Relaxed structures: SnO on MoSTe

In the stack, the two sheets are strained by up to about 3% to share a cell.

The stack (Mo16O22S16Sn22Te16), relaxed in r2SCAN+rVV10:
92
Lattice="11.989 0 0 3.6436 12.9816 0 0 0 23.7915" pbc="T T F"
S 10.141 0.542 6.997
S 1.376 1.355 6.998
S 4.602 2.166 6.998
S 7.828 2.976 6.997
S 11.052 3.788 6.998
S 2.288 4.599 6.997
S 5.514 5.41 6.996
S 8.739 6.225 6.997
S 11.963 7.034 6.995
S 3.199 7.847 6.998
S 6.425 8.658 6.999
S 9.65 9.468 7
S 12.874 10.279 7.002
S 4.11 11.09 7.001
S 7.336 11.9 7.001
S 10.561 12.714 7
Mo 3.225 0.808 8.468
Mo 6.451 1.62 8.468
Mo 9.676 2.432 8.468
Mo 0.913 3.243 8.467
Mo 4.139 4.053 8.466
Mo 7.364 4.863 8.463
Mo 10.589 5.674 8.462
Mo 1.824 6.486 8.463
Mo 5.049 7.298 8.466
Mo 8.274 8.111 8.469
Mo 11.499 8.921 8.472
Mo 2.735 9.733 8.473
Mo 5.96 10.544 8.473
Mo 9.186 11.356 8.472
Mo 12.41 12.167 8.47
Mo 3.645 12.978 8.468
Te 10.14 0.548 10.358
Te 1.373 1.358 10.357
Te 4.597 2.167 10.359
Te 7.824 2.978 10.362
Te 11.052 3.789 10.362
Te 2.292 4.601 10.359
Te 5.519 5.41 10.355
Te 8.743 6.218 10.352
Te 11.965 7.027 10.353
Te 3.198 7.838 10.358
Te 6.422 8.651 10.364
Te 9.649 9.464 10.368
Te 12.875 10.278 10.37
Te 4.112 11.091 10.369
Te 7.337 11.905 10.366
Te 10.561 12.718 10.361
Sn 2.117 0.756 14.432
Sn 5.718 1.939 14.431
Sn 9.316 3.119 14.429
Sn 12.911 4.298 14.43
Sn 4.52 5.48 14.434
Sn 8.12 6.665 14.435
Sn 11.725 7.847 14.433
Sn 3.338 9.024 14.43
Sn 6.939 10.202 14.429
Sn 10.541 11.38 14.43
Sn 14.145 12.556 14.432
O 0.31 0.171 15.595
O 6.304 0.169 15.621
O 9.905 1.349 15.618
O 3.913 1.35 15.595
O 1.518 2.53 15.619
O 7.514 2.532 15.595
O 5.119 3.71 15.619
O 11.113 3.711 15.595
O 2.723 4.889 15.596
O 8.72 4.89 15.618
O 6.325 6.07 15.595
O 12.321 6.071 15.618
O 3.932 7.252 15.619
O 9.927 7.25 15.594
O 7.533 8.432 15.621
O 13.528 8.43 15.596
O 5.14 9.611 15.594
O 11.134 9.612 15.623
O 8.74 10.791 15.595
O 14.735 10.791 15.624
O 6.347 11.971 15.622
O 12.341 11.972 15.595
Sn 8.106 0.76 16.792
Sn 11.706 1.941 16.791
Sn 3.317 3.12 16.792
Sn 6.919 4.299 16.792
Sn 10.519 5.481 16.792
Sn 2.13 6.662 16.792
Sn 5.731 7.842 16.792
Sn 9.333 9.02 16.792
Sn 12.934 10.201 16.794
Sn 4.548 11.382 16.792
Sn 8.149 12.56 16.792
